Relaxed structures from a DFT study of randomly placed Al vacancies in TiAl (P4/mmm); 5.9 per 100 lattice sites, or 12% of the Al sites

They can include metastable forms, forms that only their symmetry keeps from distorting, and reference structures, such as a clean host or a free molecule. Many lattices were held, and may come from another functional. Learned potentials proposed many of the starting structures, and made any amorphous part.

A periodic cell (90 Al and 102 Ti atoms), relaxed in PBEsol with the lattice free:
192
Lattice="-0.0057 11.2004 -7.9008 -14.0047 -2.7895 -3.9455 -5.6098 8.3977 11.8437" pbc="T T T"
Ti -12.629 7.062 -9.884
Al -5.638 8.447 -7.968
Al -14.105 5.684 -7.936
Al -14.059 8.427 -7.933
Al -8.391 8.467 -7.949
Ti -12.641 4.274 -6.059
Ti -12.659 1.474 -5.978
Ti -9.845 4.287 -5.995
Ti -12.626 7.012 -5.992
Ti -4.237 7.048 -5.983
Ti -9.83 7.056 -5.999
Ti -12.595 9.759 -5.978
Ti -9.816 9.779 -5.954
Ti -4.236 9.815 -5.976
Ti -1.452 9.833 -6.015
Ti -15.435 7.022 -5.887
Ti -7.03 7.051 -5.946
Ti -15.401 9.804 -5.9
Ti -7.026 9.837 -5.898
Ti -9.778 12.536 -5.85
Ti -15.381 12.582 -5.903
Ti -12.571 12.553 -5.89
Ti -7.002 12.601 -5.888
Al -8.427 2.827 -4.054
Al -5.641 2.82 -4.063
Al -14.01 0.034 -4.006
Al -11.21 0.027 -4.049
Al -14.016 2.841 -4.011
Al -11.219 2.843 -4.029
Al -13.999 5.612 -3.971
Al -11.224 5.627 -4
Al -8.435 5.642 -3.993
Al -5.626 5.626 -3.99
Al -2.86 5.631 -3.992
Al -11.211 8.38 -3.953
Al -2.845 8.428 -3.968
Al -2.816 11.198 -3.96
Al -13.984 8.384 -3.925
Al -8.432 8.419 -3.937
Al -5.632 8.417 -3.94
Al -13.974 11.149 -3.901
Al -11.188 11.127 -3.899
Al -16.788 11.176 -3.896
Al -5.615 11.183 -3.918
Al -16.825 13.93 -3.917
Al -13.991 13.889 -3.892
Al -11.171 13.917 -3.874
Al -8.394 13.934 -3.88
Al -5.595 13.969 -3.904
Al -2.787 13.982 -3.942
Ti -9.799 1.413 -2.052
Ti -7.033 1.427 -2.05
Ti -4.247 1.417 -2.065
Ti -12.606 -1.378 -2.005
Ti -9.794 -1.356 -2.036
Ti -15.388 1.429 -1.98
Ti -12.596 1.431 -2.025
Ti -15.372 4.213 -1.953
Ti -12.604 4.21 -1.973
Ti -9.82 4.212 -1.989
Ti -7.028 4.215 -2.014
Ti -4.247 4.204 -2.004
Ti -1.449 4.222 -2.044
Ti -1.433 7.019 -2.024
Ti -7.022 15.401 -1.958
Ti -4.185 15.351 -1.954
Ti -15.376 6.984 -1.908
Ti -12.606 6.969 -1.916
Ti -9.82 6.985 -1.926
Ti -7.016 7.001 -1.937
Ti -4.225 7.005 -1.947
Ti -12.586 9.734 -1.885
Ti -15.369 9.776 -1.877
Ti -9.81 9.755 -1.88
Ti -7.024 9.789 -1.903
Ti -4.217 9.778 -1.927
Ti -12.589 12.526 -1.894
Ti -9.763 12.498 -1.905
Ti -7.004 12.55 -1.921
Ti -15.408 12.572 -1.889
Ti -4.183 12.564 -1.944
Ti -9.767 15.364 -1.933
Al -2.839 0.025 -0.07
Al -13.99 0.013 -0.01
Al -11.185 0.013 -0.023
Al -8.403 0.023 -0.013
Al -5.629 0.025 -0.046
Al -11.193 2.783 0.038
Al -8.41 2.792 0.015
Al -5.628 2.807 -0.008
Al -2.825 2.818 -0.039
Al -5.612 5.589 0.048
Al -2.809 5.606 -0.003
Al -2.801 8.389 0.041
Al -14.024 14.031 -0.016
Al -11.222 13.998 -0.022
Al -8.388 13.971 0.004
Al -5.59 13.977 0.018
Al -16.833 14.05 0.013
Al -5.616 16.782 -0.021
Al -13.972 2.816 0.062
Al -16.74 5.593 0.12
Al -13.996 5.586 0.136
Al -11.211 5.567 0.098
Al -8.393 5.576 0.072
Al -11.212 8.347 0.127
Al -16.766 8.394 0.108
Al -8.388 8.37 0.084
Al -5.594 8.373 0.085
Al -16.813 11.213 0.076
Al -13.989 11.169 0.099
Al -11.203 11.152 0.099
Al -5.582 11.168 0.061
Al -2.797 11.178 0.067
Al -13.984 8.358 0.156
Ti -1.418 1.425 1.919
Ti -9.825 15.449 1.863
Ti -7.007 15.4 1.945
Ti -15.42 15.483 1.927
Ti -12.645 15.455 1.88
Ti -4.21 1.399 1.968
Ti -4.184 4.182 1.996
Ti -9.756 6.94 2.044
Ti -9.777 9.793 2
Ti -6.975 9.774 2.018
Ti -18.265 9.869 1.992
Ti -12.604 12.623 1.981
Ti -9.804 12.632 1.966
Ti -7.003 12.598 1.957
Ti -18.251 12.692 2.039
Ti -15.439 12.683 1.972
Ti -4.215 15.382 2.019
Ti -9.78 4.129 2.057
Ti -15.387 4.199 2.146
Ti -12.599 4.182 2.14
Ti -6.997 4.181 2.065
Ti -6.962 6.967 2.105
Ti -4.167 6.991 2.057
Ti -15.396 9.786 2.051
Ti -4.173 9.77 2.092
Ti -4.184 12.589 2.051
Ti -15.402 6.983 2.193
Ti -12.609 6.967 2.157
Ti -12.579 9.774 2.177
Al -16.912 8.489 3.932
Al -16.826 11.244 3.912
Al -8.401 11.219 3.91
Al -14.072 11.302 3.918
Al -8.425 14.042 3.897
Al -14.01 14.072 3.894
Al -11.236 14.072 3.878
Al -8.443 16.83 3.855
Al -5.619 16.835 3.922
Al -5.53 5.549 3.995
Al -11.091 5.552 4.003
Al -2.752 5.597 4.007
Al -11.083 8.35 3.968
Al -8.396 8.402 3.956
Al -5.609 11.219 3.977
Al -5.634 14.022 3.98
Ti -12.622 9.811 5.716
Ti -12.636 4.203 5.849
Ti -18.219 7.023 5.847
Ti -15.455 6.995 5.762
Ti -12.663 7.004 5.755
Ti -6.961 6.978 5.821
Ti -15.43 9.811 5.817
Ti -12.63 12.642 5.839
Ti -9.846 12.634 5.817
Ti -18.211 4.219 5.867
Ti -15.431 4.198 5.868
Ti -9.722 6.94 5.94
Ti -9.805 9.831 5.858
Ti -6.987 9.799 5.855
Ti -4.18 9.817 5.941
Ti -7.063 12.622 5.923
Ti -7.063 15.443 5.892
Ti -4.162 6.975 5.972
Al -14.031 8.419 7.742
Al -16.822 5.637 7.832
Al -14.038 5.643 7.782
Al -11.258 5.629 7.797
Al -11.254 8.417 7.756
Al -8.388 8.412 7.817
Al -5.623 8.408 7.835
Al -8.449 11.207 7.83
Al -5.647 11.215 7.855
Ti -9.84 7.026 9.756
Ti -7.024 7.014 9.805
Ti -12.636 7.059 9.771
Ti -7.029 9.815 9.827
Al -5.611 8.42 11.789

A periodic cell (90 Al and 102 Ti atoms), relaxed in PBEsol with the lattice free:
192
Lattice="-0.0032 8.4247 -11.892 -13.9678 -2.8086 -3.9681 -5.5678 11.192 7.8975" pbc="T T T"
Ti -12.559 7.017 -13.858
Ti -9.765 7.024 -13.912
Al -13.947 5.59 -11.92
Al -11.16 5.599 -11.925
Al -8.381 5.629 -11.914
Al -11.159 8.409 -11.876
Al -8.378 8.407 -11.883
Al -5.588 8.404 -11.885
Al -2.806 8.44 -11.884
Al -16.763 11.216 -11.858
Ti -15.347 6.981 -9.952
Ti -1.393 7.024 -9.967
Ti -12.558 4.203 -9.939
Ti -9.771 4.214 -9.923
Ti -12.55 7.002 -9.933
Ti -9.78 7.004 -9.881
Ti -6.995 7.012 -9.877
Ti -4.196 7.01 -9.895
Ti -15.373 9.791 -9.884
Ti -6.985 9.792 -9.86
Ti -4.189 9.807 -9.877
Ti -1.393 9.82 -9.856
Ti -15.339 12.606 -9.946
Ti -12.511 12.573 -9.935
Ti -9.76 12.583 -9.934
Ti -12.549 9.798 -9.841
Ti -9.766 9.785 -9.836
Al -8.379 2.816 -7.958
Al -2.789 5.597 -7.965
Al -16.733 11.201 -7.952
Al -16.724 14.028 -8.007
Al -13.928 14.031 -8.043
Al -11.141 14.027 -7.99
Al -8.383 14.022 -7.974
Al -13.962 2.79 -7.946
Al -11.188 2.81 -7.946
Al -13.946 5.592 -7.934
Al -11.175 5.603 -7.911
Al -8.389 5.595 -7.916
Al -5.591 5.581 -7.943
Al -13.961 8.367 -7.944
Al -11.164 8.387 -7.864
Al -8.388 8.403 -7.858
Al -5.596 8.408 -7.892
Al -2.789 8.385 -7.928
Al -11.167 11.212 -7.909
Al -8.405 11.21 -7.868
Al -5.608 11.199 -7.883
Al -2.796 11.21 -7.892
Ti -18.135 15.414 -6.068
Ti -9.789 1.429 -5.956
Ti -4.196 4.188 -5.988
Ti -1.396 4.214 -6.014
Ti -4.18 6.972 -5.955
Ti -1.376 6.996 -5.97
Ti -15.36 9.765 -5.991
Ti -12.609 9.795 -5.987
Ti -18.127 12.627 -6.02
Ti -15.34 12.622 -6.048
Ti -12.607 12.629 -6.044
Ti -4.194 12.63 -5.969
Ti -15.322 15.423 -6.041
Ti -12.539 15.418 -5.976
Ti -9.764 15.411 -5.973
Ti -6.985 15.415 -6.02
Ti -12.578 1.42 -5.92
Ti -15.339 4.182 -5.914
Ti -12.565 4.203 -5.917
Ti -9.779 4.209 -5.921
Ti -6.986 4.187 -5.941
Ti -15.335 6.959 -5.947
Ti -12.56 6.971 -5.889
Ti -9.776 6.983 -5.878
Ti -6.975 6.961 -5.941
Ti -7 9.806 -5.865
Ti -4.186 9.782 -5.926
Ti -9.798 12.638 -5.902
Ti -7.001 12.632 -5.947
Ti -4.178 15.443 -5.945
Ti -9.794 9.81 -5.832
Al -14.006 11.219 -4.058
Al -11.285 11.243 -4.055
Al -19.524 14.021 -4.064
Al -16.728 14.013 -4.062
Al -13.975 -2.763 -3.972
Al -11.179 0.017 -3.956
Al -8.375 0.012 -3.991
Al -5.583 2.802 -3.967
Al -2.791 2.811 -4.007
Al -0.012 2.833 -4.002
Al -2.777 5.587 -3.975
Al -16.731 8.377 -3.988
Al -13.961 8.377 -3.974
Al -2.765 8.378 -3.967
Al -5.57 11.238 -3.973
Al -2.791 11.192 -3.976
Al -13.965 14.016 -4.047
Al -8.347 14.049 -3.993
Al -5.572 14.035 -4.009
Al -11.144 16.822 -4.005
Al -8.362 16.806 -4.008
Al -13.974 0.003 -3.914
Al -13.95 2.809 -3.887
Al -11.173 2.833 -3.893
Al -8.385 2.81 -3.929
Al -16.733 5.581 -3.929
Al -13.945 5.58 -3.884
Al -11.165 5.591 -3.87
Al -8.374 5.575 -3.895
Al -5.579 5.574 -3.944
Al -8.337 8.318 -3.949
Al -5.569 8.353 -3.949
Ti -9.786 9.812 -2.209
Ti -9.808 12.568 -2.2
Ti -18.167 9.81 -2.065
Ti -15.382 9.825 -2.06
Ti -12.577 9.817 -2.098
Ti -6.966 9.812 -2.061
Ti -18.147 12.611 -2.096
Ti -15.365 12.624 -2.061
Ti -12.589 12.622 -2.081
Ti -12.55 15.422 -2.066
Ti -9.762 1.394 -1.988
Ti -6.965 1.373 -1.994
Ti -4.18 1.405 -1.991
Ti -1.409 1.433 -1.984
Ti -4.177 4.188 -1.969
Ti -1.393 4.202 -1.954
Ti -9.766 7.022 -1.952
Ti -4.162 6.972 -1.951
Ti -4.165 9.788 -1.994
Ti -6.977 12.634 -2.031
Ti -4.163 12.619 -1.985
Ti -9.752 15.393 -2.032
Ti -6.95 15.429 -2.031
Ti -15.369 1.374 -1.92
Ti -12.57 1.388 -1.937
Ti -15.325 4.192 -1.89
Ti -6.983 4.18 -1.91
Ti -15.332 6.997 -1.925
Ti -12.557 7.01 -1.948
Ti -6.972 6.963 -1.911
Ti -12.548 4.213 -1.831
Ti -9.774 4.217 -1.848
Al -13.958 8.476 -0.068
Al -11.143 8.499 -0.103
Al -8.37 8.476 -0.069
Al -16.766 11.226 -0.084
Al -13.96 11.222 -0.083
Al -11.156 11.217 -0.122
Al -8.405 11.215 -0.13
Al -5.587 11.206 -0.063
Al -11.147 13.984 -0.111
Al -5.586 14.02 -0.08
Al -11.146 2.71 0.048
Al -8.355 2.734 0.032
Al -5.575 2.779 0.036
Al -2.795 2.807 0.048
Al -16.772 5.602 0.008
Al -16.775 8.433 -0.042
Al -5.569 8.408 -0.01
Al -13.956 2.718 0.07
Al -5.565 5.581 0.063
Al -2.785 5.592 0.069
Ti -12.504 6.962 1.784
Ti -9.773 6.99 1.833
Ti -15.314 7.01 1.863
Ti -7.014 7.026 1.934
Ti -18.158 9.836 1.94
Ti -15.362 9.836 1.921
Ti -12.548 9.808 1.913
Ti -9.764 9.821 1.937
Ti -6.975 9.829 1.928
Ti -12.546 12.602 1.924
Ti -9.763 12.598 1.899
Ti -6.985 12.609 1.89
Ti -7.002 4.165 1.994
Ti -18.15 7.021 1.978
Ti -4.199 7.007 2.027
Ti -4.181 9.816 1.961
Ti -4.212 4.193 2.066
Al -16.724 8.413 3.893
Al -13.916 8.37 3.86
Al -11.156 8.361 3.868
Al -8.387 8.391 3.903
Al -11.148 11.203 3.901
Al -8.357 11.212 3.913
Al -5.587 11.219 3.927
Al -5.59 8.418 3.964
Ti -12.544 9.778 5.866
Ti -9.761 9.793 5.876
Ti -6.979 9.807 5.942

A periodic cell (90 Al and 102 Ti atoms), relaxed in PBEsol with the lattice free:
192
Lattice="11.1934 8.3841 -3.9498 -5.6055 11.1903 7.8993 8.4053 -2.8048 11.8571" pbc="T T T"
Ti 9.813 6.954 -2.041
Ti 9.822 9.758 -2.027
Al 2.843 2.779 -0.071
Al 5.623 5.568 -0.074
Al 8.41 5.573 -0.047
Al 5.619 8.37 -0.01
Al 8.408 8.368 -0.039
Al 11.212 8.367 -0.036
Al 8.414 11.154 -0.034
Ti 1.431 1.366 1.908
Ti 4.22 1.374 1.937
Ti 1.42 4.157 1.933
Ti 4.221 4.168 1.929
Ti 6.998 4.184 1.941
Ti 1.425 6.954 1.931
Ti 7.069 12.57 1.924
Ti 7.055 15.33 1.945
Ti 9.784 4.194 1.976
Ti 4.229 6.948 1.958
Ti 7.019 6.964 1.966
Ti 9.8 6.986 1.962
Ti 12.577 7.001 2.004
Ti 15.362 7.004 2.048
Ti 7.02 9.767 1.979
Ti 9.812 9.779 1.955
Ti 12.594 9.77 1.999
Ti 9.809 12.575 1.955
Ti 4.243 9.745 2.087
Al 2.813 13.952 3.818
Al 0.024 2.769 3.925
Al 2.813 2.764 3.943
Al 0.02 5.563 3.928
Al 2.803 5.561 3.933
Al 2.791 8.328 3.925
Al 0.038 8.367 3.903
Al 5.667 11.218 3.928
Al 5.621 13.958 3.883
Al 5.603 16.752 3.85
Al 2.804 -0.008 3.954
Al 5.589 2.795 3.969
Al 8.359 2.807 3.975
Al 5.604 5.574 3.956
Al 8.39 5.6 3.973
Al 11.178 5.611 4.004
Al 13.943 5.617 4.016
Al 8.401 8.402 3.97
Al 11.178 8.405 4.008
Al 13.96 8.402 4.046
Al 8.413 11.193 3.959
Al 11.185 11.18 3.988
Ti -1.355 9.793 5.821
Ti 1.438 9.794 5.838
Ti 4.224 9.783 5.831
Ti -1.371 12.573 5.809
Ti 1.43 12.584 5.828
Ti 1.424 15.363 5.825
Ti 1.389 4.173 5.929
Ti -1.394 6.961 5.886
Ti 1.398 6.971 5.919
Ti 4.192 6.982 5.915
Ti 6.998 7.011 5.949
Ti 4.215 12.568 5.87
Ti 7.001 12.585 5.945
Ti 4.207 15.356 5.865
Ti 7.005 15.375 5.874
Ti 9.792 15.381 5.923
Ti 7.007 18.164 5.857
Ti 4.177 1.399 6.001
Ti 6.966 1.418 5.997
Ti 4.174 4.193 5.955
Ti 6.977 4.214 5.976
Ti 9.768 4.221 5.975
Ti 12.573 4.22 6.02
Ti 9.764 7.031 6.003
Ti 12.562 7.024 6.038
Ti 15.379 6.989 5.95
Ti 7.005 9.807 5.961
Ti 9.776 9.815 6.013
Ti 9.793 12.588 5.978
Ti 12.552 12.586 6.002
Ti 12.556 9.806 6.051
Al 16.825 5.559 7.842
Al -2.765 8.385 7.841
Al -2.764 11.171 7.809
Al 0.023 11.181 7.826
Al 0.015 13.963 7.818
Al 8.409 0.017 7.901
Al 8.39 2.811 7.93
Al 11.163 2.792 7.91
Al -0.016 5.588 7.909
Al 2.77 5.597 7.933
Al 5.575 5.609 7.947
Al 14.022 5.58 7.898
Al 0.008 8.396 7.863
Al 2.797 8.402 7.885
Al 5.578 8.41 7.922
Al 16.807 8.369 7.868
Al 2.809 11.18 7.851
Al 5.579 11.186 7.932
Al 2.797 13.971 7.853
Al 5.577 13.984 7.885
Al 8.378 13.994 7.92
Al 5.599 16.774 7.866
Al 8.389 16.785 7.906
Al 2.764 2.804 7.965
Al 5.555 2.816 7.957
Al 8.369 5.631 7.972
Al 11.153 5.624 7.963
Al 8.372 8.43 8.021
Al 11.136 8.431 8.018
Al 8.373 11.197 8.002
Al 11.145 11.206 8.037
Al 13.95 11.185 7.999
Al 11.168 13.983 8
Ti 7.001 -1.393 9.832
Ti 12.631 1.377 9.783
Ti 12.624 4.179 9.841
Ti 15.427 4.155 9.812
Ti 15.42 6.946 9.836
Ti 12.639 6.99 9.835
Ti 15.394 9.712 9.846
Ti 4.165 1.426 9.942
Ti 6.981 1.411 9.864
Ti 9.809 1.385 9.868
Ti 6.974 4.205 9.927
Ti 9.793 4.197 9.904
Ti 1.369 6.991 9.921
Ti 4.157 6.999 9.909
Ti -1.388 9.792 9.858
Ti 1.392 9.795 9.878
Ti 4.165 9.797 9.922
Ti 1.386 12.581 9.86
Ti 4.154 12.595 9.899
Ti 6.94 12.629 9.896
Ti 6.962 15.41 9.879
Ti 4.156 4.203 9.954
Ti 6.962 7.01 9.962
Ti 9.783 7.02 9.991
Ti 6.938 9.803 10.002
Ti 12.567 9.794 9.97
Ti 9.735 12.624 9.969
Ti 12.551 12.572 10.03
Ti 9.751 15.388 9.955
Ti 9.754 9.832 10.097
Al 8.408 -0.025 11.807
Al 11.241 2.764 11.81
Al 14.032 8.33 11.843
Al 14.089 11.113 11.841
Al 5.593 2.78 11.899
Al 8.396 2.775 11.851
Al 5.571 5.593 11.915
Al 8.398 5.582 11.887
Al 11.26 5.574 11.857
Al 11.291 8.303 11.893
Al -0.03 8.394 11.905
Al 2.758 8.384 11.919
Al 5.534 8.369 11.913
Al -0.016 11.191 11.899
Al 2.752 11.195 11.888
Al 8.269 11.291 11.868
Al 5.573 14.02 11.889
Al 8.311 14.027 11.904
Al 14.066 13.954 11.859
Al 11.151 16.802 11.885
Al 2.764 5.587 11.956
Ti 9.79 9.82 13.6
Ti 6.998 9.808 13.715
Ti 12.641 12.515 13.699
Ti 9.842 12.564 13.693
Ti 12.586 15.33 13.726
Ti 7.017 1.364 13.828
Ti 7.023 6.98 13.821
Ti 9.848 6.972 13.805
Ti 12.65 9.743 13.779
Ti 4.173 9.805 13.833
Ti 4.167 12.598 13.803
Ti 9.774 15.363 13.818
Ti 4.21 4.158 13.871
Ti 7.009 4.16 13.852
Ti 1.366 6.972 13.935
Ti 4.212 7.006 13.909
Ti 1.361 9.804 13.897
Ti 6.995 12.639 13.879
Al 8.453 8.425 15.677
Al 5.601 11.175 15.733
Al 8.451 11.172 15.68
Al 11.225 13.924 15.69
Al 5.634 5.563 15.786
Al 2.806 8.408 15.804
Ti 4.248 6.983 17.708
Ti 4.229 9.782 17.716
Al 2.812 8.359 19.667
